Relaxed structures from a DFT study of interstitial C near the interface of SiO2 on the polar faces of 4H-SiC

They can include metastable forms and reference structures, such as a clean host or a free molecule. Learned potentials proposed many of the starting structures, and made any amorphous part.

A periodic cell (C183H16O126Si240, charge -1, net moment 1 μB), relaxed in HSE06:
565
Lattice="10.6704 11.089 0 -11.524 11.089 0 -0.8096 0.6209 25.9901" pbc="T T T"
Si 0.631 3.639 0.322
C 1.929 2.295 0.422
C 4.043 4.642 0.543
C 3.62 15.712 0.516
C -1.141 3.034 0.644
C 2.731 18.702 0.637
C -4.951 6.851 0.72
C 6.137 6.856 0.727
C 3.147 7.608 0.675
C -2.831 9.021 0.717
C 8.255 9.026 0.713
C -8.79 10.555 0.735
C 10.406 11.203 0.741
C -6.608 12.725 0.655
C 4.499 12.706 0.66
C 0.529 16.382 0.736
C -1.894 6.029 0.797
C 0.173 8.246 0.849
C -5.802 9.81 0.788
C 5.289 9.805 0.799
C 2.303 10.54 0.782
C -0.683 11.188 0.789
C -3.572 12.127 0.756
C 7.496 12.11 0.77
C 1.45 13.46 0.777
C -1.519 14.133 0.811
C -4.502 14.975 0.801
C 6.59 14.968 0.811
C -2.352 17.154 0.816
C -0.255 19.377 0.806
C 1.032 5.232 1.22
Si -7.99 14.011 1.233
Si 3.192 13.975 1.244
Si 2.313 16.933 1.182
Si 2.771 5.85 1.307
Si -3.234 7.297 1.339
Si -6.23 8.08 1.34
Si -4.073 10.318 1.287
Si 7.014 10.317 1.299
Si -10.079 11.785 1.307
Si -5.803 16.21 1.325
Si 5.297 16.209 1.314
Si 1.459 19.913 1.339
Si -2.349 4.3 1.382
Si 4.859 8.078 1.359
Si 1.879 8.797 1.383
Si -1.12 9.478 1.4
Si -7.076 11.048 1.355
Si 4.019 11.03 1.379
Si 1.023 11.739 1.398
Si -4.95 13.259 1.363
Si 6.151 13.256 1.388
Si 0.171 14.661 1.402
Si -2.798 15.405 1.405
Si -0.665 17.674 1.443
Si -3.686 18.408 1.362
Si -1.555 20.597 1.369
Si -0.23 6.538 1.516
Si -1.902 12.444 1.519
Si 9.21 12.479 1.456
C 1.26 4.117 2.177
C 2.311 16.936 3.132
C 2.834 5.919 3.237
C -3.226 7.319 3.233
C -6.23 8.073 3.222
C 4.894 8.093 3.244
C -4.071 10.312 3.202
C 7.032 10.322 3.208
C -7.071 11.033 3.238
C -10.058 11.804 3.207
C -4.925 13.24 3.248
C -7.878 13.959 3.17
C 3.185 13.988 3.173
C -5.789 16.206 3.224
C 5.279 16.204 3.21
C -3.65 18.416 3.244
C 1.47 19.908 3.227
C -2.387 4.368 3.264
C 1.898 8.812 3.265
C -1.108 9.53 3.28
C 4.028 11.038 3.257
C 1.035 11.759 3.277
C 9.174 12.503 3.303
C 6.153 13.246 3.265
C 0.187 14.7 3.277
C -2.788 15.45 3.276
C -0.655 17.668 3.295
C -1.529 20.627 3.25
C 0.547 3.698 3.391
C -0.249 6.605 3.366
C -1.925 12.48 3.351
Si 2.386 4.148 3.754
Si -4.512 8.57 3.833
Si 6.598 8.588 3.849
Si -8.34 12.28 3.847
Si 1.908 15.218 3.828
Si 4.007 17.435 3.828
Si 1.061 18.174 3.849
Si 0.187 21.151 3.85
Si 0.211 1.942 3.894
Si -3.678 5.599 3.852
Si 4.486 6.372 3.885
Si 1.504 7.077 3.895
Si -1.531 7.821 3.92
Si -7.498 9.314 3.86
Si 3.604 9.309 3.884
Si 0.611 10.029 3.898
Si -2.38 10.756 3.91
Si 8.727 10.778 3.884
Si -5.364 11.521 3.861
Si 5.737 11.523 3.874
Si 2.752 12.269 3.867
Si -0.22 12.987 3.932
Si -3.228 13.725 3.898
Si 7.868 13.735 3.889
Si -6.212 14.471 3.851
Si 4.871 14.481 3.857
Si -1.082 15.939 3.898
Si -4.084 16.688 3.865
Si -1.945 18.909 3.886
Si -0.715 4.892 3.959
C 2.366 4.145 5.739
C -4.515 8.571 5.736
C 6.595 8.58 5.747
C 1.913 15.221 5.739
C 4.018 17.44 5.732
C 1.062 18.174 5.745
C 0.199 1.919 5.778
C -0.68 4.874 5.823
C -3.666 5.604 5.75
C 4.478 6.364 5.774
C 1.49 7.083 5.785
C -1.529 7.826 5.799
C -7.495 9.312 5.756
C 3.606 9.311 5.779
C 0.615 10.037 5.792
C -10.477 10.052 5.754
C -2.381 10.764 5.79
C 8.725 10.775 5.769
C -5.36 11.512 5.755
C 5.738 11.513 5.764
C -8.345 12.272 5.754
C 2.753 12.268 5.77
C -0.229 12.993 5.805
C -3.229 13.729 5.778
C 7.866 13.733 5.773
C -6.207 14.479 5.753
C 4.878 14.478 5.755
C -1.082 15.947 5.776
C -4.075 16.694 5.757
C -1.939 18.911 5.769
Si 0.654 3.654 6.362
Si -2.383 4.372 6.391
Si 2.773 5.848 6.391
Si -0.225 6.597 6.394
Si -3.243 7.335 6.37
Si -6.22 8.075 6.367
Si 4.893 8.082 6.391
Si -9.196 8.814 6.376
Si 1.905 8.804 6.405
Si -1.095 9.543 6.413
Si -4.09 10.284 6.395
Si 7.02 10.292 6.395
Si -7.069 11.037 6.384
Si 4.034 11.033 6.398
Si -10.047 11.779 6.389
Si 1.051 11.763 6.412
Si -1.95 12.492 6.39
Si 9.157 12.503 6.376
Si -4.942 13.233 6.378
Si 6.157 13.235 6.379
Si -7.915 13.999 6.382
Si 3.181 13.988 6.392
Si 0.211 14.725 6.383
Si -2.796 15.457 6.376
Si -5.787 16.207 6.375
Si 5.295 16.209 6.363
Si 2.329 16.942 6.381
Si -0.645 17.679 6.367
Si -3.657 18.428 6.364
Si -1.512 20.639 6.384
C -3.243 7.34 8.246
C 5.294 16.209 8.247
C -0.64 17.68 8.245
C -3.66 18.431 8.24
C 0.646 3.64 8.254
C -2.377 4.365 8.266
C 2.763 5.854 8.293
C -0.215 6.596 8.266
C -6.215 8.072 8.264
C 4.89 8.079 8.282
C -9.194 8.809 8.271
C 1.907 8.809 8.294
C -1.088 9.546 8.296
C -4.087 10.286 8.289
C 7.017 10.293 8.288
C -7.065 11.029 8.284
C 4.034 11.031 8.295
C -10.047 11.771 8.284
C 1.051 11.768 8.301
C -1.948 12.487 8.263
C 9.151 12.492 8.252
C -4.943 13.22 8.262
C 6.152 13.225 8.263
C -7.907 13.98 8.289
C 3.183 13.983 8.291
C 0.217 14.725 8.262
C -2.792 15.453 8.255
C -5.792 16.206 8.256
C 2.328 16.939 8.28
C -1.512 20.637 8.273
Si -1.054 3.117 8.844
Si -1.938 6.124 8.831
Si -4.531 14.951 8.838
Si 6.559 14.955 8.841
Si -2.361 17.212 8.823
Si 1.055 5.355 8.911
Si -4.939 6.839 8.89
Si -7.913 7.576 8.91
Si 3.191 7.575 8.923
Si 0.198 8.311 8.912
Si -2.804 9.053 8.906
Si -5.793 9.792 8.918
Si 5.312 9.796 8.926
Si -8.769 10.534 8.907
Si 2.332 10.532 8.922
Si -11.761 11.279 8.899
Si -0.665 11.275 8.914
Si -3.651 12.012 8.916
Si 7.45 12.019 8.913
Si -6.643 12.747 8.938
Si 4.455 12.75 8.942
Si -9.614 13.502 8.917
Si 1.482 13.498 8.928
Si -1.484 14.201 8.851
Si -7.49 15.703 8.918
Si 3.603 15.706 8.918
Si 0.624 16.443 8.909
Si -5.358 17.929 8.891
Si -0.23 19.401 8.893
Si -3.225 20.146 8.898
C -1.043 3.1 10.706
C -1.937 6.127 10.678
C -1.47 14.186 10.711
C -4.539 14.939 10.688
C 6.552 14.942 10.69
C -2.361 17.215 10.671
C 1.053 5.348 10.822
C -4.935 6.835 10.787
C -7.907 7.574 10.817
C 3.195 7.576 10.827
C 0.194 8.302 10.799
C -2.803 9.05 10.799
C -5.79 9.789 10.824
C 5.311 9.793 10.829
C -8.771 10.531 10.798
C 2.327 10.531 10.809
C -11.765 11.281 10.793
C -0.668 11.28 10.805
C -3.645 12.015 10.827
C 7.453 12.02 10.824
C -9.615 13.505 10.826
C 1.48 13.504 10.834
C -7.484 15.703 10.825
C 3.609 15.704 10.825
C 0.624 16.436 10.818
C -5.356 17.925 10.787
C -0.233 19.391 10.785
C -3.227 20.141 10.793
C -6.643 12.742 10.868
C 4.452 12.746 10.871
Si -2.366 4.359 11.088
Si -2.791 15.448 11.09
Si -1.509 1.433 11.449
Si -5.329 5.098 11.389
Si -0.258 6.566 11.396
Si -3.218 7.303 11.387
Si -9.202 8.806 11.412
Si 1.898 8.805 11.421
Si -1.085 9.548 11.397
Si -4.078 10.283 11.437
Si 7.023 10.288 11.436
Si -10.052 11.772 11.401
Si 1.045 11.77 11.411
Si -4.918 13.256 11.449
Si -5.751 16.186 11.385
Si -0.684 17.656 11.391
Si -3.64 18.394 11.382
Si -1.51 20.639 11.387
Si 0.604 3.627 11.452
Si 2.766 5.849 11.451
Si -6.199 8.065 11.461
Si 4.903 8.068 11.463
Si -7.077 11.003 11.476
Si 4.021 11.005 11.48
Si -1.938 12.519 11.456
Si 6.178 13.259 11.451
Si -7.922 13.994 11.495
Si 3.173 13.996 11.502
Si 0.176 14.715 11.457
Si 2.336 16.939 11.45
C -2.358 4.339 12.812
C -2.783 15.43 12.813
C -5.281 5.083 13.269
C -0.286 6.533 13.296
C -3.198 7.27 13.281
C -9.219 8.799 13.287
C 1.879 8.799 13.294
C -1.083 9.56 13.266
C -4.077 10.28 13.325
C 7.022 10.283 13.325
C -10.048 11.77 13.259
C 1.048 11.769 13.269
C -5.704 16.173 13.263
C -0.711 17.623 13.29
C -3.621 18.361 13.277
C -1.507 20.651 13.257
C -1.514 1.455 13.427
C 0.565 3.629 13.405
C 2.787 5.863 13.355
C -6.18 8.057 13.403
C 4.922 8.06 13.403
C -7.078 10.982 13.401
C 4.018 10.984 13.401
C -1.942 12.543 13.434
C -4.902 13.268 13.38
C 6.194 13.269 13.383
C 0.136 14.717 13.411
C 2.357 16.951 13.356
C -7.94 14.012 13.457
C 3.154 14.013 13.465
Si -0.903 4.794 13.839
Si -3.459 5.437 13.787
Si -1.503 7.814 13.842
Si -1.33 15.885 13.841
Si -3.885 16.529 13.785
Si -1.926 18.906 13.835
Si -2.741 2.883 13.871
Si -6.543 6.3 13.919
Si 4.558 6.301 13.914
Si 1.421 7.073 13.891
Si -10.479 10.05 13.875
Si 0.616 10.046 13.882
Si -2.37 10.775 13.93
Si 8.731 10.777 13.925
Si -3.168 13.974 13.871
Si 0.993 18.164 13.888
Si 0.225 1.877 13.987
Si 2.249 4.198 14.03
Si -4.435 8.527 13.955
Si 6.667 8.529 13.954
Si -7.543 9.217 14.031
Si 3.557 9.219 14.029
Si -5.354 11.518 13.959
Si 5.741 11.519 13.96
Si -8.363 12.239 13.957
Si 2.732 12.237 13.966
Si -0.203 12.963 13.995
Si -6.174 14.507 13.954
Si 4.921 14.506 13.959
Si 1.818 15.289 14.039
C -2.377 4.408 15.128
C -2.804 15.501 15.129
H 1.259 7.144 15.338
H 0.833 18.236 15.336
O -6.306 6.163 15.549
O 4.804 6.166 15.542
O -1.561 7.94 15.473
O -10.428 10.215 15.52
O 0.665 10.208 15.527
O -1.977 19.032 15.465
O 0.427 1.659 15.648
O 2.002 4.481 15.646
O -4.109 8.558 15.586
O 6.999 8.559 15.585
O -7.772 8.935 15.65
O 3.331 8.948 15.648
O -2.366 10.507 15.56
O 8.739 10.51 15.555
O -5.451 11.518 15.575
O 5.622 11.519 15.575
O -8.574 12.117 15.587
O 2.52 12.111 15.597
O -6.004 14.721 15.583
O 5.08 14.719 15.59
O 0 12.741 15.657
O 1.563 15.576 15.655
Si -2.614 8.996 16.122
Si -3.03 20.088 16.118
H -2.394 4.448 16.213
Si -9.998 11.632 16.212
Si 1.097 11.622 16.223
H -2.822 15.541 16.214
Si -6.328 16.008 16.508
Si 4.754 16.004 16.516
H -0.706 1.752 17.075
Si 2.412 5.139 17.074
O 2.452 6.751 17.065
Si -8.03 8.245 17.109
Si 3.086 8.243 17.101
Si -5.297 11.821 17.138
Si 5.788 11.818 17.136
H -1.119 12.846 17.079
Si 1.968 16.224 17.091
O 2.006 17.838 17.087
O -4.06 12.836 17.324
O 7.009 12.854 17.302
O -7.634 15.667 17.392
O 3.448 15.664 17.402
O -5.243 16.37 17.643
O -4.832 5.271 17.653
O -2.355 8.928 17.69
O -6.626 12.547 17.721
O -2.761 20.015 17.684
O -6.58 8.184 17.807
O 4.545 8.175 17.777
O 6.085 10.387 17.845
O -9.883 11.488 17.813
O 1.206 11.464 17.825
O 4.455 12.514 17.753
O -1.098 1.515 17.925
O -5.04 10.391 17.863
O -1.492 12.623 17.941
O -9.028 9.095 18.057
O 2.09 9.081 18.061
O 1.516 4.597 18.3
O 1.078 15.672 18.323
Si -2.906 13.217 18.387
Si 8.167 13.218 18.367
O -2.396 3.75 18.493
O -2.814 14.839 18.515
Si -5.53 9.06 18.649
Si 5.588 9.055 18.623
O -2.162 6.457 18.699
O -2.572 17.537 18.687
Si -2.718 7.964 18.931
Si -9.623 10.32 18.933
Si 1.473 10.291 18.942
Si -3.123 19.046 18.92
O -4.329 8.056 19.041
O -4.733 19.148 19.034
Si -6.956 13.303 19.118
Si 4.121 13.283 19.143
Si -5.221 5.015 19.247
O -8.513 13.696 19.237
Si -5.639 16.123 19.236
O 2.562 13.683 19.259
O 5.055 14.55 19.398
O -6.025 14.568 19.392
Si -2.404 5.044 19.469
Si -2.826 16.139 19.48
Si 1.903 3.707 19.612
Si 1.459 14.787 19.641
O 0.083 9.961 19.686
H -6.691 17.016 19.711
H 4.403 16.997 19.732
O -0.352 21.101 19.668
O -3.327 12.505 19.777
O 7.729 12.503 19.751
O 4.864 9.548 19.962
O -6.23 9.554 20.004
O 0.546 2.968 20.09
O -3.875 5.199 20.127
O -8.58 10.666 20.144
O -4.3 16.313 20.125
O 2.511 10.639 20.156
O 0.105 14.08 20.174
O -2.445 19.627 20.249
O -2.058 8.563 20.26
O -6.549 12.249 20.26
O 4.518 12.239 20.299
O -1.298 4.804 20.611
O -1.739 15.914 20.644
Si 4.058 10.742 20.664
Si -7.036 10.774 20.667
O 2.448 4.653 20.838
Si -1.002 9.632 20.841
Si -1.428 20.739 20.818
O 2.014 15.725 20.868
Si -0.485 3.533 21.212
O -1.829 10.937 21.32
O 9.215 10.917 21.297
Si -2.829 12.213 21.28
Si 8.236 12.209 21.252
Si -0.934 14.66 21.285
O -1.526 2.4 21.663
O -1.966 13.514 21.727
O 1.011 6.633 21.791
O 0.618 17.75 21.754
O -0.276 8.931 22.107
O -0.66 20.069 22.078
Si 1.659 5.191 22.162
O 4.529 10.626 22.207
O -6.594 10.713 22.222
O -4.154 11.99 22.2
O 6.911 12.007 22.181
Si 1.233 16.307 22.172
O 0.464 4.102 22.394
O -0.003 15.272 22.48
Si 0.12 7.531 22.801
Si -0.236 18.68 22.767
Si 5.615 11.506 23.047
Si -5.461 11.529 23.067
O -1.233 6.687 23.16
O -1.564 17.847 23.215
O 2.523 5.455 23.503
O 2.113 16.558 23.503
O 4.749 12.634 23.776
O -6.224 12.698 23.845
O -2.755 4.39 24
O 1.049 7.794 24.12
O -2.713 15.539 24.136
O 0.716 18.921 24.056
O -1.58 1.976 24.27
Si -1.701 5.644 24.309
O -6.036 5.98 24.33
O 3.861 8.124 24.309
O -7.166 8.182 24.294
O -4.403 8.206 24.337
O -8.815 10.048 24.3
O 2.28 10.027 24.341
O -4.949 10.607 24.278
O 6.167 10.657 24.29
O -11.124 11.362 24.312
O -8.795 12.565 24.294
O -1.776 13.118 24.345
O -7.439 14.774 24.259
O 3.674 14.763 24.252
O -6.468 17.062 24.341
O -4.903 19.332 24.309
O -2.403 10.377 24.361
O -0.022 11.251 24.358
O 2.207 12.61 24.391
O -2.812 21.414 24.355
Si -1.952 16.953 24.498
Si 3.246 16.241 24.624
Si -7.871 16.25 24.639
O -0.369 4.852 24.773
Si -5.789 7.498 24.849
Si -8.678 8.52 24.777
Si 2.359 8.484 24.812
Si -7.411 13.272 24.765
Si 3.65 13.26 24.761
Si 5.27 7.498 24.853
Si -3.789 9.66 24.857
Si 7.294 9.658 24.85
Si -9.613 11.304 24.878
Si 1.477 11.278 24.93
Si -1.482 11.625 24.919
Si 9.579 11.637 24.871
Si -2.572 3.071 24.97
Si -2.736 14.202 25.082
O -0.547 16.738 25.318
O -2.404 6.663 25.374
O -4.072 13.212 25.372
O 6.799 13.187 25.361
H -10.153 13.683 25.397
O -2.984 17.855 25.371
H -0.657 8.804 25.746
H -6.634 10.436 25.685
H 4.45 10.432 25.696
H 0.558 14.087 25.673
H -5.288 15.594 25.696
H 5.795 15.574 25.707
H -1.088 19.949 25.703
